Relaxed structures from a DFT study of interstitial H in amorphous In-Ga-Zn oxide (In:Ga:Zn = 1:2:1)

They can include metastable forms and reference structures, such as a clean host or a free molecule. Learned potentials proposed many of the starting structures, and made any amorphous part.

A periodic cell (Ga36HIn18O99Zn18, charge +1), relaxed in r2SCAN:
172
Lattice="12.8322 0 0 0 12.8322 0 0 0 12.8322" pbc="T T T"
Zn 7.528 1.529 0.027
Ga 2.268 12.146 0.02
Zn 2.126 2.31 0.083
O 6.705 7.984 0.199
O 11.853 9.097 0.167
O 9.5 7.116 0.374
O 8.732 10.181 0.388
O 5.87 10.383 0.647
O 10.627 12.509 0.556
O 4.553 0.181 0.726
O 7.721 12.567 0.727
O 12.36 6.32 0.779
Ga 10.107 2.763 0.867
O 4.231 8.16 0.92
O 6.343 2.745 0.994
O 4.33 5.302 1.066
O 1.521 3.706 1.175
O 1.607 7.68 1.2
O 2.961 10.77 1.165
In 12.488 0.163 1.344
O 1.7 0.683 1.386
O 11.752 2.198 1.434
Ga 7.366 9.415 1.368
O 7.361 5.584 1.534
Ga 9.23 11.758 1.55
Ga 4.649 11.378 1.6
Ga 2.348 9.214 1.943
Zn 5.036 1.644 1.982
In 5.617 6.832 1.953
Ga 11.864 9.46 1.954
Ga 7.299 3.855 2.138
Ga 0.053 3.428 2.223
Zn 8.953 6.751 2.242
O 8.955 2.989 2.315
Zn 3.155 4.247 2.254
O 10.59 10.711 2.549
In 0.26 6.582 2.75
O 7.426 8.086 2.734
O 0.686 9.788 2.734
O 11.318 7.933 2.922
O 7.621 10.652 2.892
O 8.869 0.202 3.014
O 3.692 2.541 2.967
O 12.074 4.79 3.119
Zn 2.155 1.356 3.163
O 4.831 11.079 3.414
O 12.41 12.798 3.418
O 2.047 5.391 3.454
O 3.106 8.773 3.598
O 5.948 0.788 3.665
Ga 7.323 12.313 3.747
Ga 9.211 1.814 3.821
O 0.611 2.507 3.843
O 6.526 3.778 3.796
O 4.873 6.242 3.822
O 9.439 5.886 3.892
Ga 11.287 11.486 4.093
Ga 7.619 9.289 4.201
Zn 3.018 6.875 4.333
O 10.681 2.58 4.611
Zn 10.782 4.604 4.604
H 8.817 6.149 4.579
Ga 10.865 8.443 4.613
Ga 4.405 9.549 4.634
Ga 12.057 1.321 4.685
Zn 0.873 9.35 4.688
O 2.363 0.293 4.767
In 4.323 12.589 4.826
Ga 5.859 5.149 4.895
O 0.8 7.365 4.861
Ga 6.186 2.218 5.033
In 1.285 4.184 5.016
O 9.138 8.925 5.075
O 11.796 10.026 5.083
O 10.481 12.766 5.111
O 8.007 1.873 5.239
O 6.125 9.083 5.268
O 7.526 11.643 5.443
O 12.416 4.954 5.965
O 6.673 6.37 6.05
O 3.854 7.966 5.994
O 4.163 10.804 5.98
O 5.588 3.72 6.086
O 5.091 1.074 6.207
O 11.084 7.5 6.155
O 2.723 5.346 6.342
Ga 1.73 0.913 6.416
O 12.725 0.942 6.352
O 2.105 2.742 6.414
O 9.457 4.426 6.535
Ga 12.725 6.756 6.525
O 1.311 9.932 6.533
In 9.268 12.109 6.592
Zn 9.043 2.585 6.744
Ga 5.589 7.715 6.76
Zn 6.718 10.575 6.889
Zn 9.634 8.696 7.008
Zn 8.174 5.733 7.167
Ga 2.837 7.006 7.25
Ga 2.818 10.7 7.208
Ga 2.858 3.949 7.538
Zn 11.156 4.468 7.464
O 2.475 12.479 7.544
O 8.66 10.388 7.655
O 9.353 1.006 7.808
In 12.605 10.249 7.841
Ga 5.91 3.582 7.9
O 1.154 7.174 7.897
O 11.094 11.711 7.946
Ga 5.222 0.601 8.009
O 8.677 7.369 8.119
O 6.262 8.919 8.062
O 4.408 6.828 8.233
O 6.051 11.82 8.246
In 11.646 0.852 8.288
O 6.555 1.903 8.31
O 11.616 2.957 8.505
O 7.037 4.843 8.518
O 11.716 6.01 8.47
O 4.256 3.626 8.628
O 11.096 9.025 8.553
O 3.357 9.918 8.802
O 0.869 1.308 8.952
O 1.785 4.27 9.1
Zn 5.201 10.407 9.246
Ga 7.519 8.285 9.333
O 4.086 0.726 9.447
Ga 0.445 2.983 9.418
In 9.842 10.595 9.403
In 10.345 7.217 9.517
In 8.017 1.115 9.563
O 0.706 11.058 9.608
In 2.153 12.688 9.706
O 8.871 3.002 9.767
In 0.408 5.881 9.892
Ga 4.783 6.921 10.011
Ga 7.903 4.513 10.089
O 11.226 1.02 10.437
Zn 3.441 3.993 10.363
O 6.555 7.162 10.392
O 8.987 8.846 10.415
Ga 2.609 9.654 10.52
O 8.799 12.204 10.52
O 9.139 5.808 10.583
In 10.667 3.06 10.794
O 12.588 3.934 10.824
O 6.158 10.035 10.874
O 3.944 8.351 11.041
O 4.183 5.609 11.113
O 10.962 10.904 11.14
O 6.588 0.752 11.219
O 11.659 6.957 11.169
O 3.074 11.293 11.243
O 1.045 9.097 11.337
Ga 12.756 10.585 11.343
In 4.523 0.99 11.47
O 1.486 6.5 11.5
Ga 10.328 12.771 11.599
O 2.341 0.847 11.665
O 6.959 4.527 11.658
O 3.904 2.952 11.937
In 7.198 11.518 11.876
In 7.758 6.407 12.163
O 9.404 1.778 12.29
Ga 5.271 8.988 12.276
Zn 10.006 9.065 12.269
Ga 0.291 7.659 12.465
Zn 5.307 4.166 12.565
O 10.315 4.244 12.622
Ga 10.893 5.972 12.62
In 3.124 6.63 12.716
O 0.465 11.711 12.68

A periodic cell (Ga36HIn18O99Zn18, charge +1), relaxed in HSE06:
172
Lattice="12.8322 0 0 0 12.8322 0 0 0 12.8322" pbc="T T T"
Zn 7.538 1.525 0.017
Ga 2.258 12.145 0.014
Zn 2.14 2.302 0.096
O 6.741 8 0.176
O 11.844 9.108 0.175
O 9.485 7.106 0.389
O 8.733 10.184 0.395
O 10.634 12.518 0.54
O 4.563 0.175 0.722
O 5.863 10.373 0.653
O 7.727 12.558 0.71
O 12.368 6.341 0.805
Ga 10.114 2.777 0.885
O 4.274 8.112 0.866
O 6.359 2.741 0.998
O 4.313 5.297 1.054
O 1.515 3.697 1.183
O 1.61 7.713 1.206
O 2.957 10.77 1.155
In 12.483 0.177 1.341
O 1.688 0.678 1.383
O 11.754 2.206 1.45
Ga 7.359 9.425 1.365
O 7.338 5.571 1.534
Ga 9.236 11.767 1.527
Ga 4.644 11.373 1.593
In 5.611 6.818 1.933
Zn 5.059 1.629 1.988
Ga 2.3 9.255 1.963
Ga 11.851 9.473 1.96
Ga 7.3 3.846 2.149
Ga 0.056 3.432 2.236
Zn 8.898 6.741 2.247
O 8.958 2.988 2.323
Zn 3.147 4.245 2.255
O 10.579 10.729 2.534
O 7.394 8.086 2.721
O 0.665 9.842 2.741
In 0.26 6.586 2.76
O 3.694 2.53 2.936
O 11.323 7.951 2.922
O 7.606 10.64 2.909
O 8.87 0.197 3.003
O 12.076 4.798 3.115
Zn 2.154 1.363 3.157
O 4.811 11.098 3.41
O 12.388 12.815 3.409
O 2.046 5.386 3.473
O 3.155 8.765 3.543
O 5.964 0.775 3.682
Ga 9.219 1.802 3.819
O 6.532 3.76 3.801
O 4.896 6.211 3.799
Ga 7.341 12.302 3.76
O 0.615 2.519 3.856
O 9.427 5.883 3.888
Ga 11.258 11.511 4.074
Ga 7.603 9.266 4.194
Zn 3.054 6.885 4.284
O 10.684 2.578 4.609
Zn 10.785 4.607 4.604
H 8.851 6.19 4.59
Ga 10.841 8.449 4.601
Ga 4.402 9.561 4.616
Ga 12.063 1.328 4.689
Zn 0.814 9.408 4.698
O 2.38 0.317 4.77
O 0.802 7.417 4.778
In 4.325 12.591 4.833
Ga 5.87 5.134 4.894
Ga 6.205 2.201 5.044
In 1.303 4.179 5.03
O 9.106 8.857 5.072
O 11.739 10.043 5.053
O 10.471 12.779 5.112
O 8.025 1.877 5.237
O 6.116 9.097 5.266
O 7.561 11.652 5.455
O 12.446 4.994 5.949
O 6.667 6.361 6.049
O 3.862 7.948 5.957
O 4.113 10.802 5.952
O 5.614 3.704 6.087
O 11.119 7.519 6.143
O 5.106 1.058 6.213
Ga 1.728 0.912 6.413
O 12.725 0.939 6.351
O 2.085 2.744 6.44
O 2.711 5.333 6.365
Ga 12.783 6.805 6.425
O 9.504 4.434 6.544
O 1.26 10.015 6.527
In 9.29 12.113 6.604
Zn 9.094 2.587 6.716
Ga 5.586 7.714 6.744
Zn 6.754 10.567 6.89
Zn 9.654 8.682 7.01
Zn 8.176 5.713 7.162
Ga 2.836 7.014 7.221
Ga 2.796 10.719 7.203
Zn 11.213 4.504 7.471
O 2.489 12.5 7.548
Ga 2.828 3.951 7.567
O 8.692 10.388 7.646
O 9.357 1.008 7.809
O 1.148 7.257 7.785
Ga 5.903 3.558 7.901
In 12.61 10.235 7.899
Ga 5.223 0.578 8.015
O 6.287 8.9 8.049
O 11.106 11.707 7.965
O 8.707 7.345 8.117
O 4.395 6.86 8.219
O 6.027 11.79 8.223
In 11.643 0.847 8.289
O 6.542 1.884 8.336
O 11.635 2.949 8.485
O 7.052 4.804 8.508
O 4.249 3.635 8.621
O 11.736 5.978 8.576
O 11.095 9.019 8.57
O 3.337 9.929 8.789
O 0.848 1.267 8.983
O 1.764 4.246 9.135
Zn 5.198 10.376 9.233
Ga 7.538 8.245 9.311
Ga 0.434 2.945 9.421
In 9.838 10.584 9.405
O 4.096 0.704 9.46
In 10.359 7.211 9.536
In 8.027 1.122 9.562
O 0.726 11.041 9.625
In 2.166 12.683 9.712
O 8.867 2.999 9.808
In 0.349 5.786 10.022
Ga 4.765 6.943 9.997
Ga 7.898 4.516 10.092
O 11.199 1.02 10.425
Zn 3.463 3.997 10.367
O 6.537 7.173 10.377
O 8.985 8.84 10.403
Ga 2.593 9.662 10.51
O 8.796 12.204 10.514
O 9.11 5.827 10.58
In 10.652 3.036 10.828
O 12.583 3.85 10.861
O 6.141 10.066 10.884
O 3.946 8.377 11.014
O 4.156 5.636 11.093
O 10.97 10.909 11.121
O 6.59 0.75 11.215
O 11.639 6.949 11.215
O 3.049 11.293 11.24
O 1.038 9.096 11.345
Ga 12.758 10.583 11.357
In 4.528 0.985 11.473
O 1.471 6.499 11.533
O 6.941 4.555 11.65
Ga 10.337 12.749 11.583
O 2.355 0.843 11.669
O 3.921 2.942 11.931
In 7.192 11.526 11.867
In 7.751 6.417 12.149
O 9.416 1.796 12.313
Ga 5.29 8.98 12.258
Zn 9.988 9.043 12.285
Ga 0.292 7.679 12.49
Zn 5.312 4.153 12.584
O 10.332 4.254 12.637
Ga 10.89 5.982 12.673
In 3.127 6.635 12.71
O 0.456 11.719 12.685

A periodic cell (Ga36HIn18O99Zn18, net moment 1 μB), relaxed in r2SCAN:
172
Lattice="12.8322 0 0 0 12.8322 0 0 0 12.8322" pbc="T T T"
Ga 2.23 12.153 0.023
Zn 7.543 1.479 0.093
Zn 2.125 2.317 0.1
O 6.694 7.992 0.146
O 9.454 7.083 0.272
O 11.852 9.051 0.361
O 8.734 10.135 0.425
O 12.312 6.284 0.607
O 10.607 12.399 0.609
O 4.556 0.191 0.749
O 5.842 10.368 0.675
O 4.227 8.13 0.846
O 7.719 12.513 0.767
Ga 10.108 2.752 0.901
O 6.361 2.746 0.994
O 4.297 5.298 1.024
O 1.503 3.706 1.193
O 1.565 7.736 1.188
O 2.933 10.779 1.181
In 12.458 0.078 1.403
O 1.663 0.668 1.406
O 11.751 2.129 1.428
Ga 7.328 9.385 1.362
O 7.328 5.551 1.56
Ga 4.625 11.381 1.613
Ga 9.223 11.667 1.635
In 5.551 6.818 1.949
Zn 5.043 1.658 1.998
Ga 2.309 9.246 2.018
Ga 11.95 9.431 2.143
Ga 0.053 3.324 2.246
Ga 7.32 3.821 2.172
Zn 8.825 6.663 2.184
Zn 3.153 4.275 2.256
H 9.739 8.118 2.317
O 8.975 2.958 2.362
In 0.301 6.409 2.47
O 7.232 8.059 2.72
O 10.659 10.672 2.691
O 3.677 2.564 2.942
O 0.758 9.858 2.923
O 7.674 10.609 2.895
O 8.822 0.171 3.011
O 12.062 4.728 3.051
Zn 2.169 1.349 3.164
O 11.82 7.903 3.247
O 1.989 5.456 3.425
O 4.876 11.115 3.424
O 3.314 8.699 3.469
O 12.399 12.785 3.481
O 5.945 0.811 3.666
Ga 7.27 12.27 3.723
O 6.543 3.755 3.821
O 4.811 6.115 3.785
Ga 9.262 1.709 3.894
O 0.647 2.508 3.885
O 9.572 6.05 3.86
Ga 7.62 9.205 4.183
Zn 3.032 6.9 4.303
Ga 11.311 11.465 4.262
Ga 10.445 7.566 4.449
Zn 10.714 4.574 4.52
O 10.723 2.588 4.57
Ga 12.083 1.327 4.721
Ga 4.431 9.541 4.656
O 2.388 0.33 4.781
In 4.339 12.6 4.849
Ga 5.85 5.136 4.904
O 9.201 8.856 4.948
Zn 0.638 9.198 4.865
In 1.286 4.239 5.041
O 10.412 0.019 5.107
Ga 6.216 2.209 5.05
O 8.029 1.861 5.282
O 6.167 9.128 5.286
O 7.48 11.715 5.449
O 1.195 7.38 5.46
O 11.874 10.248 5.478
O 12.389 4.953 5.949
O 3.887 8.038 5.934
O 4.192 10.825 5.99
O 5.602 3.707 6.098
O 6.588 6.376 6.074
O 11.113 7.48 6.143
O 5.11 1.085 6.225
O 2.756 5.347 6.307
O 12.741 0.914 6.387
Ga 1.755 0.961 6.425
O 2.096 2.786 6.455
O 9.453 4.421 6.479
In 9.193 12.203 6.612
Ga 12.671 6.706 6.731
O 1.404 9.854 6.655
Zn 8.973 2.624 6.817
Ga 5.502 7.688 6.823
Zn 6.702 10.562 6.843
Zn 9.768 8.824 6.873
Zn 8.203 5.795 7.037
Ga 2.617 7.134 7.018
Ga 2.843 10.749 7.228
Zn 11.135 4.41 7.423
Ga 2.894 4.013 7.546
O 2.54 12.545 7.538
O 8.661 10.398 7.592
In 12.513 10.402 7.609
O 9.312 1.06 7.863
Ga 5.942 3.609 7.905
Ga 5.24 0.612 8.022
O 8.716 7.423 7.993
O 10.985 11.799 7.983
O 1.147 7.08 8.117
O 6.224 8.944 8.051
O 4.26 6.901 8.159
O 6.117 11.851 8.246
O 6.556 1.926 8.348
In 11.677 0.856 8.358
O 11.685 5.976 8.43
O 11.61 2.954 8.539
O 7.148 4.827 8.457
O 11.115 9.086 8.481
O 4.292 3.669 8.634
O 3.383 10.039 8.849
O 0.887 1.357 8.986
O 1.82 4.287 9.116
Ga 7.54 8.276 9.208
Zn 5.237 10.455 9.242
Ga 0.466 3.039 9.418
In 10.349 7.28 9.419
In 9.82 10.59 9.387
O 4.121 0.72 9.48
O 0.603 11.242 9.489
In 7.997 1.105 9.606
In 2.173 12.716 9.699
O 8.888 2.974 9.842
In 0.442 5.947 9.864
Ga 4.724 6.957 9.913
Ga 7.954 4.514 10.062
O 6.523 7.181 10.266
Zn 3.465 4.002 10.367
O 8.945 8.846 10.351
O 11.251 0.977 10.512
O 9.189 5.828 10.536
Ga 2.611 9.656 10.52
O 8.798 12.189 10.553
In 10.707 3.02 10.822
O 12.589 3.993 10.813
O 6.104 10.086 10.906
O 3.924 8.366 11.005
O 4.181 5.649 11.06
O 11.638 7.053 11.089
Ga 12.769 10.726 11.182
O 10.934 10.823 11.169
O 6.596 0.751 11.264
O 0.975 9.181 11.257
O 3.007 11.305 11.261
In 4.532 1.002 11.504
O 1.467 6.59 11.499
O 6.962 4.587 11.609
O 2.356 0.87 11.687
Ga 10.295 12.754 11.668
O 3.927 2.974 11.947
In 7.198 11.503 11.906
In 7.721 6.497 12.016
O 9.417 1.716 12.348
Ga 5.247 8.997 12.259
Zn 10.091 9.125 12.308
Ga 0.243 7.743 12.424
Ga 10.829 5.96 12.455
Zn 5.345 4.178 12.56
O 10.31 4.205 12.605
O 0.428 11.743 12.636
In 3.123 6.653 12.656

A periodic cell (Ga36HIn18O99Zn18, net moment 1 μB), relaxed in HSE06:
172
Lattice="12.8322 0 0 0 12.8322 0 0 0 12.8322" pbc="T T T"
Ga 2.223 12.148 0.024
Zn 7.545 1.468 0.087
Zn 2.143 2.304 0.115
O 6.73 8.006 0.13
O 9.456 7.042 0.306
O 11.86 9.05 0.369
O 8.748 10.131 0.446
O 12.337 6.288 0.598
O 10.613 12.403 0.604
O 4.556 0.169 0.742
O 5.841 10.355 0.686
O 4.268 8.088 0.824
O 7.731 12.499 0.752
Ga 10.111 2.761 0.9
O 6.361 2.728 0.996
O 4.277 5.294 1.014
O 1.494 3.694 1.193
O 1.571 7.749 1.192
O 2.922 10.765 1.179
In 12.453 0.091 1.4
O 1.653 0.659 1.407
O 11.746 2.134 1.434
Ga 7.333 9.383 1.364
O 7.281 5.524 1.576
Ga 4.616 11.361 1.611
Ga 9.231 11.669 1.628
In 5.549 6.795 1.947
Zn 5.048 1.631 1.999
Ga 2.281 9.258 2.042
Ga 0.052 3.324 2.249
Ga 7.301 3.799 2.18
Zn 8.803 6.607 2.195
H 9.737 8.215 2.181
Ga 11.942 9.427 2.152
Zn 3.137 4.275 2.252
O 8.966 2.953 2.352
In 0.296 6.41 2.462
O 7.242 8.046 2.709
O 10.665 10.679 2.693
O 3.67 2.555 2.906
O 0.739 9.851 2.948
O 7.659 10.6 2.91
O 8.823 0.165 3.006
O 12.065 4.732 3.036
Zn 2.162 1.356 3.164
O 11.79 7.885 3.216
O 1.97 5.458 3.432
O 4.843 11.114 3.425
O 3.317 8.696 3.459
O 12.391 12.796 3.474
O 5.948 0.789 3.678
Ga 7.286 12.262 3.739
O 6.53 3.734 3.827
O 4.815 6.097 3.78
Ga 9.261 1.706 3.88
O 0.642 2.52 3.892
O 9.59 6.057 3.859
Ga 7.614 9.181 4.174
Zn 3.037 6.898 4.299
Ga 11.315 11.473 4.26
Zn 10.722 4.573 4.509
Ga 10.453 7.562 4.457
O 10.719 2.583 4.554
Ga 12.079 1.33 4.723
Ga 4.423 9.542 4.653
O 2.406 0.345 4.782
Ga 5.845 5.119 4.907
O 9.192 8.833 4.941
Zn 0.633 9.213 4.9
In 4.339 12.589 4.857
In 1.282 4.243 5.047
O 10.412 0.019 5.107
Ga 6.22 2.191 5.055
O 8.034 1.862 5.267
O 6.162 9.134 5.278
O 1.208 7.393 5.479
O 11.867 10.27 5.489
O 7.501 11.729 5.464
O 12.399 4.967 5.948
O 3.892 8.028 5.927
O 4.153 10.82 5.979
O 5.62 3.69 6.103
O 6.577 6.364 6.074
O 11.144 7.502 6.137
O 5.116 1.068 6.229
O 2.753 5.338 6.311
O 12.74 0.922 6.386
Ga 1.752 0.962 6.415
O 2.081 2.789 6.457
O 9.458 4.417 6.498
In 9.209 12.213 6.618
Ga 12.686 6.713 6.736
O 1.383 9.879 6.682
Zn 8.981 2.617 6.799
Ga 5.503 7.687 6.816
Zn 6.729 10.56 6.844
Zn 9.777 8.825 6.87
Zn 8.191 5.782 7.046
Ga 2.625 7.124 7.017
Ga 2.831 10.76 7.241
Zn 11.145 4.43 7.427
O 2.525 12.555 7.542
Ga 2.878 4.009 7.551
O 8.686 10.413 7.59
In 12.5 10.418 7.624
O 9.296 1.059 7.867
Ga 5.936 3.59 7.909
Ga 5.24 0.595 8.028
O 8.735 7.414 7.992
O 6.245 8.933 8.04
O 10.989 11.818 7.998
O 1.162 7.06 8.121
O 4.266 6.918 8.158
O 6.096 11.829 8.231
In 11.688 0.862 8.371
O 6.543 1.912 8.372
O 11.694 5.993 8.438
O 11.61 2.951 8.524
O 7.144 4.802 8.465
O 11.115 9.1 8.489
O 4.284 3.664 8.621
O 3.375 10.043 8.853
O 0.872 1.359 9.02
O 1.814 4.282 9.118
Ga 7.556 8.26 9.195
Zn 5.239 10.434 9.239
Ga 0.454 3.048 9.409
In 10.359 7.288 9.423
In 9.821 10.598 9.386
O 4.122 0.694 9.486
O 0.596 11.262 9.491
In 8.003 1.117 9.611
In 2.17 12.723 9.704
O 8.879 2.978 9.879
In 0.446 5.953 9.87
Ga 4.726 6.971 9.911
Ga 7.949 4.523 10.071
O 6.523 7.196 10.26
O 8.95 8.855 10.333
Zn 3.482 4.009 10.361
O 11.234 0.995 10.514
O 9.175 5.847 10.523
Ga 2.613 9.658 10.525
O 8.796 12.198 10.555
In 10.706 3.026 10.823
O 12.57 4.009 10.789
O 6.097 10.109 10.92
O 4.169 5.666 11.046
O 3.937 8.383 11.002
O 11.634 7.052 11.094
O 0.969 9.191 11.248
Ga 12.775 10.742 11.178
O 10.938 10.832 11.161
O 6.591 0.743 11.261
O 2.981 11.306 11.26
In 4.531 0.994 11.502
O 1.473 6.608 11.494
O 6.958 4.623 11.614
O 2.37 0.863 11.694
Ga 10.286 12.77 11.671
O 3.946 2.963 11.93
In 7.193 11.512 11.901
In 7.739 6.517 12.005
Ga 5.27 8.987 12.258
Zn 10.114 9.172 12.302
O 9.42 1.721 12.36
Ga 0.253 7.753 12.424
Ga 10.843 5.964 12.47
Zn 5.351 4.172 12.572
O 10.334 4.204 12.599
In 3.128 6.654 12.648
O 0.421 11.751 12.639

A periodic cell (Ga36HIn18O99Zn18, charge -1), relaxed in r2SCAN:
172
Lattice="12.8322 0 0 0 12.8322 0 0 0 12.8322" pbc="T T T"
Ga 2.25 12.14 0.046
Zn 7.544 1.494 0.113
Zn 2.159 2.301 0.114
O 9.544 7.053 0.175
O 6.722 7.957 0.201
O 11.854 9.039 0.323
O 8.702 10.177 0.376
O 12.352 6.252 0.538
O 10.6 12.402 0.612
O 5.907 10.362 0.684
O 4.574 0.187 0.77
O 4.19 8.154 0.81
O 7.707 12.553 0.835
Ga 10.121 2.745 0.889
O 6.381 2.79 1.019
O 4.295 5.31 1.011
O 1.532 3.694 1.191
O 1.562 7.723 1.17
O 2.962 10.787 1.211
In 12.455 0.058 1.407
O 1.664 0.662 1.411
O 11.76 2.113 1.419
Ga 7.406 9.288 1.465
O 7.343 5.644 1.612
Ga 4.683 11.356 1.612
Ga 9.216 11.665 1.66
Zn 5.074 1.667 2.007
In 5.486 6.84 1.987
Ga 2.338 9.223 1.996
Zn 8.977 6.713 2.11
Ga 11.943 9.412 2.114
Ga 0.075 3.305 2.227
Ga 7.336 3.899 2.183
H 8.826 8.369 2.234
O 8.99 3.014 2.349
Zn 3.176 4.3 2.286
In 0.271 6.406 2.432
O 10.7 10.69 2.67
O 3.689 2.569 2.936
O 6.47 8.422 2.906
O 0.759 9.808 2.902
O 7.796 10.656 2.934
O 8.881 0.225 3.042
O 12.043 4.709 2.974
O 11.722 7.867 3.149
Zn 2.18 1.352 3.159
O 1.945 5.456 3.413
O 4.929 11.114 3.429
O 3.301 8.697 3.482
O 12.437 12.779 3.487
O 5.972 0.827 3.673
Ga 7.328 12.304 3.739
O 6.573 3.772 3.837
O 4.704 5.984 3.774
O 9.599 6.028 3.816
Ga 9.246 1.799 3.877
O 0.648 2.505 3.881
Ga 7.55 9.211 4.199
Zn 2.998 6.901 4.303
Ga 11.344 11.452 4.251
Ga 10.412 7.563 4.424
Zn 10.741 4.581 4.468
O 10.736 2.598 4.579
Ga 4.499 9.524 4.615
Ga 12.072 1.307 4.732
O 2.417 0.333 4.771
In 4.367 12.588 4.841
Ga 5.821 5.132 4.913
Zn 0.676 9.208 4.851
In 1.29 4.228 5.032
O 9.126 8.793 4.952
Ga 6.227 2.215 5.055
O 10.476 12.827 5.137
O 8.043 1.893 5.293
O 1.198 7.382 5.44
O 6.192 9.203 5.457
O 11.891 10.222 5.461
O 7.481 11.783 5.483
O 12.38 4.955 5.906
O 3.908 8.02 5.923
O 4.153 10.813 5.945
O 5.593 3.7 6.106
O 6.575 6.387 6.056
O 11.112 7.492 6.109
O 5.112 1.082 6.227
O 2.745 5.339 6.314
O 12.765 0.913 6.393
Ga 1.777 0.952 6.409
O 2.101 2.78 6.449
O 9.418 4.41 6.528
In 9.219 12.203 6.612
Ga 12.671 6.712 6.697
O 1.41 9.85 6.659
Ga 5.526 7.726 6.833
Zn 8.955 2.615 6.872
Zn 9.744 8.806 6.862
Zn 6.729 10.583 6.884
Zn 8.172 5.791 7.043
Ga 2.644 7.128 7.017
Ga 2.854 10.747 7.22
Zn 11.134 4.402 7.391
Ga 2.891 4.003 7.547
O 2.555 12.548 7.539
O 8.675 10.399 7.594
In 12.514 10.384 7.602
O 9.313 1.038 7.886
Ga 5.936 3.595 7.911
Ga 5.236 0.607 8.023
O 8.702 7.417 8
O 11.001 11.787 7.987
O 1.156 7.089 8.089
O 6.225 8.93 8.132
O 4.279 6.897 8.161
O 6.115 11.851 8.267
In 11.701 0.84 8.363
O 6.561 1.917 8.35
O 11.7 5.974 8.378
O 11.615 2.942 8.51
O 7.104 4.842 8.477
O 11.113 9.074 8.466
O 4.282 3.637 8.634
O 3.397 10.057 8.851
O 0.895 1.358 9.016
O 1.82 4.281 9.116
Ga 7.551 8.262 9.257
Zn 5.257 10.442 9.277
Ga 0.455 3.042 9.415
In 10.356 7.259 9.392
In 9.83 10.578 9.395
O 4.129 0.718 9.49
O 0.61 11.248 9.488
In 7.984 1.074 9.624
In 2.187 12.706 9.705
O 8.865 2.959 9.82
In 0.458 5.956 9.823
Ga 4.758 6.95 9.913
Ga 7.949 4.511 10.06
O 6.553 7.146 10.31
Zn 3.473 3.985 10.37
O 8.979 8.826 10.36
O 11.25 0.976 10.509
O 9.216 5.793 10.509
Ga 2.65 9.647 10.528
O 8.798 12.17 10.567
In 10.685 3.008 10.799
O 12.557 4.013 10.786
O 6.15 10.067 10.922
O 4.204 5.63 11.047
O 11.692 7.034 11.018
O 3.973 8.366 10.988
O 1.003 9.183 11.249
Ga 12.785 10.721 11.184
O 10.957 10.843 11.158
O 6.609 0.738 11.291
O 3.03 11.296 11.275
In 4.55 0.975 11.52
O 1.499 6.6 11.451
O 6.995 4.563 11.636
O 2.376 0.853 11.701
Ga 10.307 12.732 11.664
O 3.95 2.959 11.946
In 7.237 11.466 11.988
In 7.753 6.467 12.059
O 9.414 1.714 12.343
Ga 5.3 8.991 12.288
Zn 10.05 9.072 12.347
Ga 10.882 5.92 12.365
Ga 0.262 7.737 12.392
Zn 5.353 4.181 12.565
O 10.323 4.186 12.582
In 3.135 6.655 12.627
O 0.448 11.723 12.65
